Relaxed structures from a DFT study of the Ta vacancy at the coherent twin boundary on (112) in Ta (Im-3m)

They can include metastable forms and reference structures, such as a clean host or a free molecule. Learned potentials proposed many of the starting structures, and made any amorphous part.

A guest at one site (Ta155), relaxed in r2SCAN with the slip held:
155
Lattice="0 -9.348 0 8.5867 4.674 0 0 0 35.1495" pbc="T T T"
Ta 0.522 -7.011 0.672
Ta 3.385 -7.011 0.659
Ta 0.521 -2.337 0.673
Ta 3.381 -2.337 0.67
Ta 6.246 -2.337 0.675
Ta 6.25 2.337 0.678
Ta 2.427 -4.676 2.027
Ta 5.29 -4.672 2.015
Ta 8.151 -4.671 2.034
Ta 2.427 0.002 2.027
Ta 5.29 -0.002 2.015
Ta 8.151 -0.003 2.034
Ta 4.308 2.337 3.35
Ta 1.423 -7.011 3.359
Ta 1.451 -2.337 3.385
Ta 4.307 -2.337 3.382
Ta 7.171 -2.337 3.41
Ta 7.181 2.337 3.38
Ta 3.335 -4.66 4.727
Ta 6.188 -4.668 4.712
Ta 3.335 -0.014 4.727
Ta 6.188 -0.006 4.712
Ta 0.471 -4.673 4.752
Ta 0.471 -0.001 4.752
Ta 2.378 -7.011 5.991
Ta 2.354 -2.337 6.094
Ta 5.218 -2.337 6.099
Ta 5.208 2.337 6.069
Ta 8.112 2.337 6.09
Ta 8.096 -2.337 6.173
Ta 1.297 -4.779 7.435
Ta 7.037 -4.765 7.372
Ta 4.181 -4.707 7.401
Ta 4.181 0.033 7.401
Ta 1.297 0.105 7.435
Ta 7.037 0.091 7.372
Ta 3.043 -7.011 8.709
Ta 6.452 -2.337 8.725
Ta 0.498 -2.337 8.784
Ta 3.454 -2.337 8.781
Ta 6.108 2.337 8.815
Ta 4.886 -4.673 10.111
Ta 7.734 -4.692 10.072
Ta 2.036 -4.649 10.137
Ta 2.036 -0.025 10.137
Ta 4.886 -0.001 10.111
Ta 7.734 0.018 10.072
Ta 0.209 -7.011 11.285
Ta 5.842 -2.337 11.441
Ta 3.023 -7.011 11.501
Ta 0.043 -2.337 11.528
Ta 2.924 -2.337 11.523
Ta 5.806 2.337 11.579
Ta 0.991 -4.713 12.797
Ta 3.863 -4.651 12.826
Ta 6.734 -4.642 12.801
Ta 0.991 0.039 12.797
Ta 3.863 -0.023 12.826
Ta 6.734 -0.032 12.801
Ta 7.698 -2.337 14.131
Ta 1.943 -7.011 14.165
Ta 1.951 -2.337 14.154
Ta 4.832 -2.337 14.155
Ta 4.789 2.337 14.197
Ta 7.664 2.337 14.17
Ta 0.032 -4.684 15.501
Ta 2.894 -4.672 15.516
Ta 5.762 -4.663 15.509
Ta 0.032 0.01 15.501
Ta 2.894 -0.002 15.516
Ta 5.762 -0.011 15.509
Ta 0.97 -2.337 16.845
Ta 0.964 -7.011 16.859
Ta 3.831 -7.011 16.871
Ta 3.83 -2.337 16.865
Ta 6.689 -2.337 16.866
Ta 6.694 2.337 16.853
Ta 1.907 -4.674 18.215
Ta 4.771 -4.671 18.218
Ta 7.632 -4.672 18.214
Ta 1.907 0 18.215
Ta 4.771 -0.003 18.218
Ta 7.632 -0.002 18.214
Ta 2.853 -7.011 19.566
Ta 2.85 -2.337 19.567
Ta 5.712 -2.337 19.571
Ta 8.576 -2.337 19.564
Ta 5.716 2.337 19.562
Ta 8.577 2.337 19.558
Ta 0.936 -4.673 20.916
Ta 3.798 -4.674 20.919
Ta 6.66 -4.674 20.917
Ta 0.936 -0.001 20.916
Ta 3.798 0 20.919
Ta 6.66 0 20.917
Ta 1.896 -7.011 22.268
Ta 1.894 -2.337 22.27
Ta 4.756 -2.337 22.273
Ta 7.619 -2.337 22.27
Ta 4.758 2.337 22.27
Ta 7.619 2.337 22.268
Ta 0 -4.674 23.626
Ta 2.862 -4.674 23.626
Ta 5.725 -4.675 23.626
Ta 0 0 23.626
Ta 2.862 0 23.626
Ta 5.725 0.001 23.626
Ta 0.954 -7.011 24.932
Ta 3.816 -7.011 24.933
Ta 0.955 -2.337 24.933
Ta 3.817 -2.337 24.933
Ta 6.678 -2.337 24.932
Ta 6.679 2.337 24.933
Ta 1.826 -4.675 26.343
Ta 4.688 -4.675 26.343
Ta 7.55 -4.674 26.344
Ta 1.826 0.001 26.343
Ta 4.688 0.001 26.343
Ta 7.55 0 26.344
Ta 0.432 -7.011 27.694
Ta 3.296 -7.011 27.694
Ta 0.434 -2.337 27.695
Ta 3.297 -2.337 27.693
Ta 6.158 -2.337 27.694
Ta 6.157 2.337 27.694
Ta 2.453 -4.673 29.092
Ta 5.316 -4.674 29.094
Ta 8.178 -4.674 29.095
Ta 2.453 -0.001 29.092
Ta 5.316 0 29.094
Ta 8.178 0 29.095
Ta 1.505 -7.011 30.408
Ta 1.504 -2.337 30.407
Ta 4.369 -2.337 30.405
Ta 7.231 -2.337 30.407
Ta 4.367 2.337 30.407
Ta 7.228 2.337 30.407
Ta 0.541 -4.674 31.765
Ta 3.403 -4.674 31.76
Ta 6.266 -4.673 31.763
Ta 0.541 0 31.765
Ta 3.403 0 31.76
Ta 6.266 -0.001 31.763
Ta 2.445 -7.011 33.116
Ta 2.443 -2.337 33.116
Ta 5.307 -2.337 33.117
Ta 8.169 -2.337 33.118
Ta 5.308 2.337 33.116
Ta 8.169 2.337 33.118
Ta 1.481 -4.673 34.471
Ta 4.343 -4.67 34.462
Ta 7.204 -4.674 34.471
Ta 1.481 -0.001 34.471
Ta 4.343 -0.004 34.462
Ta 7.204 0 34.471

A guest at one site (Ta155), relaxed in r2SCAN with the slip held:
155
Lattice="0 -9.348 0 8.5867 4.674 0 0 0 35.1495" pbc="T T T"
Ta 0.491 -7.014 0.68
Ta 3.353 -7.013 0.685
Ta 0.491 -2.334 0.68
Ta 3.353 -2.335 0.685
Ta 6.215 -2.34 0.666
Ta 6.215 2.34 0.666
Ta 2.402 -4.674 2.041
Ta 5.261 -4.674 2.039
Ta 2.375 0 2.018
Ta 5.257 0 2.006
Ta 8.133 0 2.029
Ta 8.124 -4.674 2.057
Ta 1.443 -7.021 3.399
Ta 4.31 -7 3.39
Ta 1.443 -2.327 3.399
Ta 4.31 -2.348 3.39
Ta 7.163 -2.347 3.361
Ta 7.163 2.347 3.361
Ta 3.365 0 4.64
Ta 0.514 -4.674 4.711
Ta 6.24 -4.674 4.747
Ta 6.197 0 4.714
Ta 3.356 -4.674 4.753
Ta 0.53 0 4.84
Ta 8.074 -2.269 6.03
Ta 8.074 2.269 6.03
Ta 2.353 -7.111 6.134
Ta 5.23 -2.332 6.088
Ta 2.353 -2.237 6.134
Ta 5.23 2.332 6.088
Ta 4.125 0 7.349
Ta 1.463 -4.674 7.355
Ta 4.346 -4.674 7.364
Ta 7.431 -4.674 7.396
Ta 7.143 0 7.368
Ta 0.641 -7.06 8.68
Ta 0.641 -2.288 8.68
Ta 3.509 -6.957 8.81
Ta 3.509 -2.391 8.81
Ta 6.366 -2.338 8.757
Ta 6.366 2.338 8.757
Ta 1.975 0 9.989
Ta 2.001 -4.674 10.093
Ta 4.873 -4.674 10.145
Ta 4.875 0 10.061
Ta 7.752 0 10.067
Ta 7.686 -4.674 10.168
Ta 2.845 -7.049 11.492
Ta 2.845 -2.299 11.492
Ta 5.716 -2.325 11.493
Ta 8.584 -2.336 11.458
Ta 5.716 2.325 11.493
Ta 8.584 2.336 11.458
Ta 0.944 -4.674 12.792
Ta 3.804 -4.674 12.817
Ta 6.669 -4.674 12.822
Ta 0.959 0 12.765
Ta 3.825 0 12.787
Ta 6.68 0 12.808
Ta 1.922 -7.015 14.15
Ta 1.922 -2.333 14.15
Ta 4.785 -2.33 14.167
Ta 7.651 -2.334 14.153
Ta 4.785 2.33 14.167
Ta 7.651 2.334 14.153
Ta 0.019 -4.674 15.504
Ta 2.885 -4.674 15.508
Ta 5.748 -4.674 15.514
Ta 0.022 0 15.501
Ta 2.881 0 15.507
Ta 5.743 0 15.521
Ta 0.979 -7.012 16.857
Ta 3.84 -7.013 16.865
Ta 0.979 -2.336 16.857
Ta 3.84 -2.335 16.865
Ta 6.704 -2.337 16.865
Ta 6.704 2.337 16.865
Ta 1.932 -4.674 18.208
Ta 4.794 -4.674 18.217
Ta 7.655 -4.674 18.217
Ta 1.929 0 18.213
Ta 4.793 0 18.221
Ta 7.656 0 18.216
Ta 0.02 -7.011 19.566
Ta 2.882 -7.011 19.566
Ta 0.02 -2.337 19.566
Ta 2.882 -2.337 19.566
Ta 5.745 -2.337 19.57
Ta 5.745 2.337 19.57
Ta 0.977 -4.674 20.917
Ta 3.838 -4.674 20.92
Ta 6.7 -4.674 20.92
Ta 0.975 0 20.919
Ta 3.838 0 20.922
Ta 6.701 0 20.92
Ta 1.935 -7.011 22.271
Ta 1.935 -2.337 22.271
Ta 4.798 -2.337 22.274
Ta 7.66 -2.337 22.274
Ta 4.798 2.337 22.274
Ta 7.66 2.337 22.274
Ta 0.039 -4.674 23.629
Ta 2.9 -4.674 23.628
Ta 5.762 -4.674 23.632
Ta 0.038 0 23.629
Ta 2.9 0 23.629
Ta 5.763 0 23.63
Ta 0.99 -7.011 24.939
Ta 3.852 -7.011 24.94
Ta 0.99 -2.337 24.939
Ta 3.852 -2.337 24.94
Ta 6.714 -2.336 24.941
Ta 6.714 2.336 24.941
Ta 1.842 -4.674 26.345
Ta 4.705 -4.674 26.345
Ta 7.567 -4.674 26.345
Ta 1.842 0 26.345
Ta 4.704 0 26.346
Ta 7.567 0 26.346
Ta 0.405 -7.011 27.697
Ta 3.266 -7.011 27.695
Ta 0.405 -2.337 27.697
Ta 3.266 -2.337 27.695
Ta 6.129 -2.337 27.695
Ta 6.129 2.337 27.695
Ta 2.407 -4.674 29.103
Ta 5.271 -4.674 29.103
Ta 8.134 -4.674 29.101
Ta 2.409 0 29.104
Ta 5.272 0 29.102
Ta 8.131 0 29.103
Ta 1.457 -7.011 30.415
Ta 1.457 -2.337 30.415
Ta 4.319 -2.337 30.411
Ta 7.181 -2.338 30.412
Ta 4.319 2.337 30.411
Ta 7.181 2.338 30.412
Ta 0.491 -4.674 31.772
Ta 3.352 -4.674 31.77
Ta 6.214 -4.674 31.768
Ta 0.491 0 31.767
Ta 3.354 0 31.77
Ta 6.216 0 31.769
Ta 2.393 -7.011 33.127
Ta 2.393 -2.337 33.127
Ta 5.254 -2.34 33.117
Ta 8.116 -2.339 33.123
Ta 5.254 2.34 33.117
Ta 8.116 2.339 33.123
Ta 1.441 -4.674 34.476
Ta 4.299 -4.674 34.478
Ta 7.164 -4.674 34.477
Ta 1.439 0 34.476
Ta 4.302 0 34.467
Ta 7.166 0 34.481

A guest at one site (Ta155), relaxed in r2SCAN with the slip held:
155
Lattice="0 -9.348 0 8.5867 4.674 0 0 0 35.1495" pbc="T T T"
Ta 0.499 -7.011 0.706
Ta 3.333 -7.011 0.661
Ta 0.494 -2.337 0.678
Ta 3.351 -2.337 0.686
Ta 6.217 -2.337 0.685
Ta 6.207 2.337 0.651
Ta 5.264 -4.664 2.032
Ta 8.118 -4.663 2.003
Ta 5.264 -0.01 2.032
Ta 8.118 -0.011 2.003
Ta 2.399 -4.688 2.053
Ta 2.399 0.014 2.053
Ta 4.343 2.337 3.292
Ta 1.469 -2.337 3.363
Ta 4.303 -2.337 3.396
Ta 7.194 -2.337 3.391
Ta 7.169 2.337 3.362
Ta 1.505 -7.011 3.531
Ta 6.182 -4.676 4.724
Ta 0.432 -4.611 4.67
Ta 0.432 -0.063 4.67
Ta 6.182 0.002 4.724
Ta 3.309 -4.77 4.775
Ta 3.309 0.096 4.775
Ta 5.271 -2.337 6.039
Ta 2.384 -2.337 6.06
Ta 8.253 -2.337 6.059
Ta 5.136 2.337 6.059
Ta 8.101 2.337 6.079
Ta 1.507 -4.781 7.275
Ta 1.507 0.107 7.275
Ta 7.212 -4.675 7.352
Ta 4.367 -4.628 7.39
Ta 4.367 -0.046 7.39
Ta 7.212 0.001 7.352
Ta 3.41 -7.011 8.627
Ta 0.605 -2.337 8.719
Ta 6.311 -2.337 8.745
Ta 6.295 2.337 8.738
Ta 0.554 -7.011 8.826
Ta 3.441 -2.337 8.753
Ta 1.99 -4.679 10.064
Ta 4.849 -4.684 10.109
Ta 7.711 -4.687 10.107
Ta 1.99 0.005 10.064
Ta 4.849 0.01 10.109
Ta 7.711 0.013 10.107
Ta 0.002 -7.011 11.517
Ta 2.865 -7.011 11.451
Ta 2.857 -2.337 11.493
Ta 5.717 -2.337 11.504
Ta 5.735 2.337 11.501
Ta 8.585 2.337 11.482
Ta 0.96 -4.669 12.798
Ta 3.812 -4.679 12.805
Ta 6.678 -4.674 12.817
Ta 0.96 -0.005 12.798
Ta 3.812 0.005 12.805
Ta 6.678 0 12.817
Ta 1.93 -7.011 14.151
Ta 1.927 -2.337 14.161
Ta 4.786 -2.337 14.163
Ta 7.65 -2.337 14.173
Ta 4.785 2.337 14.161
Ta 7.649 2.337 14.165
Ta 0.025 -4.673 15.514
Ta 2.886 -4.676 15.513
Ta 5.747 -4.676 15.518
Ta 0.025 -0.001 15.514
Ta 2.886 0.002 15.513
Ta 5.747 0.002 15.518
Ta 0.979 -7.011 16.863
Ta 3.842 -7.011 16.864
Ta 0.982 -2.337 16.864
Ta 3.844 -2.337 16.865
Ta 6.705 -2.337 16.869
Ta 6.706 2.337 16.873
Ta 1.93 -4.675 18.218
Ta 4.793 -4.675 18.22
Ta 7.655 -4.674 18.221
Ta 1.93 0.001 18.218
Ta 4.793 0.001 18.22
Ta 7.655 0.001 18.221
Ta 0.019 -7.011 19.571
Ta 2.881 -7.011 19.571
Ta 0.02 -2.337 19.573
Ta 2.882 -2.337 19.569
Ta 5.743 -2.337 19.573
Ta 5.744 2.337 19.575
Ta 0.975 -4.674 20.924
Ta 3.837 -4.674 20.923
Ta 6.699 -4.674 20.924
Ta 0.975 0 20.924
Ta 3.837 0 20.923
Ta 6.699 0 20.924
Ta 1.934 -7.011 22.276
Ta 1.934 -2.337 22.275
Ta 4.795 -2.337 22.277
Ta 7.657 -2.337 22.277
Ta 4.795 2.337 22.277
Ta 7.658 2.337 22.276
Ta 0.036 -4.674 23.633
Ta 2.899 -4.674 23.633
Ta 5.761 -4.674 23.633
Ta 0.036 0 23.633
Ta 2.899 0 23.633
Ta 5.761 0 23.633
Ta 0.988 -7.011 24.942
Ta 3.851 -7.011 24.943
Ta 0.988 -2.337 24.943
Ta 3.85 -2.337 24.942
Ta 6.713 -2.337 24.942
Ta 6.713 2.337 24.943
Ta 1.841 -4.674 26.349
Ta 4.703 -4.674 26.348
Ta 7.565 -4.673 26.348
Ta 1.841 0 26.349
Ta 4.703 0 26.348
Ta 7.565 -0.001 26.348
Ta 0.408 -7.011 27.696
Ta 3.271 -7.011 27.701
Ta 0.406 -2.337 27.699
Ta 3.268 -2.337 27.698
Ta 6.131 -2.337 27.699
Ta 6.132 2.337 27.698
Ta 2.414 -4.673 29.107
Ta 5.275 -4.674 29.103
Ta 8.139 -4.673 29.104
Ta 2.414 -0.001 29.107
Ta 5.275 0 29.103
Ta 8.139 -0.001 29.104
Ta 1.461 -7.011 30.413
Ta 1.463 -2.337 30.418
Ta 4.323 -2.337 30.414
Ta 7.186 -2.337 30.414
Ta 4.325 2.337 30.415
Ta 7.188 2.337 30.414
Ta 0.494 -4.676 31.771
Ta 3.357 -4.673 31.775
Ta 6.22 -4.671 31.765
Ta 0.494 0.002 31.771
Ta 3.357 -0.001 31.775
Ta 6.22 -0.003 31.765
Ta 2.396 -7.011 33.124
Ta 2.401 -2.337 33.126
Ta 5.257 -2.337 33.125
Ta 8.123 -2.337 33.124
Ta 5.26 2.337 33.11
Ta 8.126 2.337 33.129
Ta 1.446 -4.679 34.482
Ta 4.309 -4.673 34.48
Ta 7.172 -4.671 34.464
Ta 1.446 0.005 34.482
Ta 4.309 0 34.48
Ta 7.172 -0.003 34.464

A guest at one site (Ta155), relaxed in r2SCAN with the slip held:
155
Lattice="0 -9.348 0 8.5867 4.674 0 0 0 35.1495" pbc="T T T"
Ta 0.43 -6.941 0.623
Ta 0.43 -2.407 0.623
Ta 3.304 -7.119 0.739
Ta 6.174 -2.337 0.676
Ta 3.304 -2.229 0.739
Ta 6.174 2.337 0.676
Ta 2.406 -4.674 2.001
Ta 5.29 -4.674 1.979
Ta 8.294 -4.674 2.011
Ta 5.106 0 2.003
Ta 8.109 0 2.027
Ta 1.508 -7.117 3.268
Ta 7.225 -2.335 3.333
Ta 1.508 -2.231 3.268
Ta 7.225 2.335 3.333
Ta 4.382 -6.943 3.382
Ta 4.382 -2.405 3.382
Ta 3.325 0 4.543
Ta 0.51 -4.674 4.66
Ta 3.343 -4.674 4.692
Ta 6.236 -4.674 4.686
Ta 6.213 0 4.665
Ta 0.48 0 4.761
Ta 2.401 -7.022 6.008
Ta 2.401 -2.326 6.008
Ta 8.122 -2.328 6.03
Ta 8.122 2.328 6.03
Ta 5.266 -2.329 6.05
Ta 5.266 2.329 6.05
Ta 1.445 -4.674 7.334
Ta 4.299 -4.674 7.342
Ta 1.468 0 7.348
Ta 4.303 0 7.318
Ta 7.168 0 7.335
Ta 7.177 -4.674 7.362
Ta 0.579 -7.01 8.738
Ta 3.441 -7.013 8.739
Ta 0.579 -2.338 8.738
Ta 3.441 -2.335 8.739
Ta 6.302 -2.333 8.756
Ta 6.302 2.333 8.756
Ta 2.015 -4.674 10.095
Ta 4.876 -4.674 10.095
Ta 7.736 -4.674 10.106
Ta 2.009 0 10.093
Ta 4.878 0 10.099
Ta 7.74 0 10.095
Ta 0.009 -7.009 11.503
Ta 2.871 -7.011 11.499
Ta 0.009 -2.339 11.503
Ta 2.871 -2.337 11.499
Ta 5.733 -2.335 11.507
Ta 5.733 2.335 11.507
Ta 0.962 -4.674 12.813
Ta 3.823 -4.674 12.812
Ta 6.685 -4.674 12.815
Ta 0.962 0 12.812
Ta 3.824 0 12.811
Ta 6.688 0 12.814
Ta 1.928 -7.011 14.169
Ta 1.928 -2.337 14.169
Ta 4.789 -2.336 14.17
Ta 7.652 -2.337 14.17
Ta 4.789 2.336 14.17
Ta 7.652 2.337 14.17
Ta 0.024 -4.674 15.523
Ta 2.886 -4.674 15.522
Ta 5.749 -4.674 15.522
Ta 0.025 0 15.522
Ta 2.886 0 15.522
Ta 5.749 0 15.524
Ta 0.979 -7.011 16.874
Ta 3.841 -7.011 16.874
Ta 0.979 -2.337 16.874
Ta 3.841 -2.337 16.874
Ta 6.703 -2.337 16.875
Ta 6.703 2.337 16.875
Ta 1.927 -4.674 18.227
Ta 4.789 -4.674 18.226
Ta 7.651 -4.674 18.227
Ta 1.927 0 18.227
Ta 4.789 0 18.227
Ta 7.652 0 18.227
Ta 0.014 -7.011 19.58
Ta 2.876 -7.011 19.58
Ta 0.014 -2.337 19.58
Ta 2.876 -2.337 19.58
Ta 5.738 -2.337 19.58
Ta 5.738 2.337 19.58
Ta 0.969 -4.674 20.932
Ta 3.831 -4.674 20.932
Ta 6.693 -4.674 20.931
Ta 0.969 0 20.932
Ta 3.831 0 20.932
Ta 6.693 0 20.931
Ta 1.927 -7.011 22.285
Ta 1.927 -2.337 22.285
Ta 4.789 -2.337 22.284
Ta 7.651 -2.337 22.283
Ta 4.789 2.337 22.284
Ta 7.651 2.337 22.283
Ta 0.03 -4.674 23.642
Ta 2.892 -4.674 23.642
Ta 5.753 -4.674 23.64
Ta 0.03 0 23.64
Ta 2.892 0 23.643
Ta 5.754 0 23.64
Ta 6.706 -2.336 24.948
Ta 6.706 2.336 24.948
Ta 0.981 -7.012 24.952
Ta 3.843 -7.01 24.952
Ta 0.981 -2.336 24.952
Ta 3.843 -2.338 24.952
Ta 1.834 -4.674 26.359
Ta 4.696 -4.674 26.358
Ta 7.557 -4.674 26.355
Ta 1.835 0 26.359
Ta 4.696 0 26.356
Ta 7.559 0 26.357
Ta 0.404 -7.014 27.708
Ta 3.267 -7.01 27.713
Ta 0.404 -2.334 27.708
Ta 3.267 -2.338 27.713
Ta 6.13 -2.339 27.701
Ta 6.13 2.339 27.701
Ta 2.413 -4.674 29.115
Ta 5.272 -4.674 29.116
Ta 8.141 -4.674 29.116
Ta 2.41 0 29.115
Ta 5.275 0 29.102
Ta 8.138 0 29.116
Ta 1.461 -7.015 30.429
Ta 1.461 -2.333 30.429
Ta 4.325 -2.337 30.428
Ta 7.188 -2.339 30.412
Ta 4.325 2.337 30.428
Ta 7.188 2.339 30.412
Ta 0.497 -4.674 31.779
Ta 3.353 -4.674 31.789
Ta 6.218 -4.674 31.787
Ta 0.498 0 31.81
Ta 3.334 0 31.766
Ta 6.209 0 31.754
Ta 5.255 -2.345 33.132
Ta 8.109 -2.347 33.104
Ta 5.255 2.345 33.132
Ta 8.109 2.347 33.104
Ta 2.39 -7.022 33.157
Ta 2.39 -2.326 33.157
Ta 4.332 0 34.394
Ta 1.463 -4.674 34.466
Ta 4.294 -4.674 34.495
Ta 7.186 -4.674 34.49
Ta 7.156 0 34.465
Ta 1.491 0 34.631

A guest at one site (Ta155), relaxed in r2SCAN with the slip held:
155
Lattice="0 -9.348 0 8.5867 4.674 0 0 0 35.1495" pbc="T T T"
Ta 3.38 -2.337 0.63
Ta 3.211 -7.011 0.651
Ta 0.495 -2.337 0.655
Ta 6.366 -2.337 0.658
Ta 6.198 2.337 0.679
Ta 8.191 -4.564 1.925
Ta 8.191 -0.11 1.925
Ta 5.32 -4.676 1.983
Ta 2.476 -4.6 2.03
Ta 2.476 -0.074 2.03
Ta 5.32 0.002 1.983
Ta 1.405 -7.011 3.171
Ta 1.43 -2.337 3.345
Ta 4.321 -2.337 3.336
Ta 4.299 2.337 3.319
Ta 7.187 2.337 3.313
Ta 7.148 -2.337 3.411
Ta 0.501 -4.683 4.654
Ta 3.368 -4.683 4.703
Ta 6.224 -4.682 4.679
Ta 0.501 0.009 4.654
Ta 3.368 0.009 4.703
Ta 6.224 0.008 4.679
Ta 2.389 -7.011 6.004
Ta 2.388 -2.337 6.033
Ta 8.139 -2.337 6.043
Ta 5.254 2.337 6.029
Ta 8.121 2.337 6.025
Ta 5.264 -2.337 6.056
Ta 1.436 -4.676 7.334
Ta 7.16 -4.673 7.338
Ta 1.436 0.002 7.334
Ta 7.16 -0.001 7.338
Ta 4.296 -4.677 7.354
Ta 4.296 0.003 7.354
Ta 0.585 -7.011 8.748
Ta 3.445 -7.011 8.747
Ta 0.581 -2.337 8.747
Ta 3.439 -2.337 8.743
Ta 6.31 2.337 8.747
Ta 6.306 -2.337 8.762
Ta 2.013 -4.676 10.098
Ta 4.874 -4.677 10.104
Ta 7.736 -4.674 10.097
Ta 2.013 0.002 10.098
Ta 4.874 0.003 10.104
Ta 7.736 0 10.097
Ta 0.005 -7.011 11.505
Ta 2.868 -7.011 11.506
Ta 0.007 -2.337 11.503
Ta 2.868 -2.337 11.505
Ta 5.731 -2.337 11.508
Ta 5.731 2.337 11.505
Ta 0.959 -4.674 12.814
Ta 3.819 -4.674 12.816
Ta 6.683 -4.674 12.815
Ta 0.959 0 12.814
Ta 3.819 0 12.816
Ta 6.683 0 12.815
Ta 1.924 -7.011 14.171
Ta 1.924 -2.337 14.171
Ta 4.786 -2.337 14.172
Ta 7.649 -2.337 14.172
Ta 4.787 2.337 14.173
Ta 7.65 2.337 14.171
Ta 0.022 -4.674 15.525
Ta 2.883 -4.674 15.525
Ta 5.745 -4.674 15.525
Ta 0.022 0 15.525
Ta 2.883 0 15.525
Ta 5.745 0 15.525
Ta 0.976 -7.011 16.877
Ta 3.839 -7.011 16.877
Ta 0.976 -2.337 16.876
Ta 3.838 -2.337 16.876
Ta 6.7 -2.337 16.876
Ta 6.7 2.337 16.876
Ta 1.927 -4.674 18.229
Ta 4.789 -4.674 18.229
Ta 7.651 -4.674 18.229
Ta 1.927 0 18.229
Ta 4.789 0 18.229
Ta 7.651 0 18.229
Ta 0.015 -7.011 19.582
Ta 2.877 -7.011 19.582
Ta 0.015 -2.337 19.582
Ta 2.877 -2.337 19.583
Ta 5.739 -2.337 19.582
Ta 5.739 2.337 19.583
Ta 0.969 -4.674 20.934
Ta 3.832 -4.674 20.934
Ta 6.694 -4.674 20.934
Ta 0.969 0 20.934
Ta 3.832 0 20.934
Ta 6.694 0 20.934
Ta 1.928 -7.011 22.287
Ta 1.928 -2.337 22.288
Ta 4.79 -2.337 22.286
Ta 7.653 -2.337 22.287
Ta 4.791 2.337 22.287
Ta 7.653 2.337 22.287
Ta 0.032 -4.674 23.645
Ta 2.894 -4.674 23.644
Ta 5.758 -4.674 23.643
Ta 0.032 0 23.645
Ta 2.894 0 23.644
Ta 5.758 0 23.643
Ta 0.986 -7.011 24.954
Ta 3.846 -7.011 24.951
Ta 0.983 -2.337 24.956
Ta 3.846 -2.337 24.954
Ta 6.709 -2.337 24.953
Ta 6.71 2.337 24.954
Ta 1.841 -4.674 26.362
Ta 4.704 -4.671 26.355
Ta 7.565 -4.672 26.361
Ta 1.841 0 26.362
Ta 4.704 -0.003 26.355
Ta 7.565 -0.002 26.361
Ta 0.406 -7.011 27.71
Ta 3.272 -7.011 27.697
Ta 0.41 -2.337 27.712
Ta 3.268 -2.337 27.712
Ta 6.132 -2.337 27.711
Ta 6.138 2.337 27.715
Ta 2.417 -4.675 29.121
Ta 5.281 -4.671 29.105
Ta 8.142 -4.672 29.125
Ta 2.417 0.001 29.121
Ta 5.281 -0.003 29.105
Ta 8.142 -0.002 29.125
Ta 1.438 -7.011 30.415
Ta 1.457 -2.337 30.434
Ta 4.324 -2.337 30.43
Ta 4.314 2.337 30.403
Ta 7.19 2.337 30.426
Ta 7.189 -2.337 30.454
Ta 0.49 -4.683 31.805
Ta 3.353 -4.666 31.78
Ta 6.21 -4.664 31.755
Ta 0.49 0.009 31.805
Ta 3.353 -0.008 31.78
Ta 6.21 -0.009 31.755
Ta 2.429 -7.011 33.048
Ta 2.39 -2.337 33.145
Ta 5.279 -2.337 33.139
Ta 5.256 2.337 33.123
Ta 8.148 2.337 33.114
Ta 8.172 -2.337 33.288
Ta 7.101 -4.748 34.429
Ta 7.101 0.074 34.429
Ta 1.386 -4.784 34.534
Ta 4.258 -4.672 34.476
Ta 4.258 -0.002 34.476
Ta 1.386 0.11 34.534
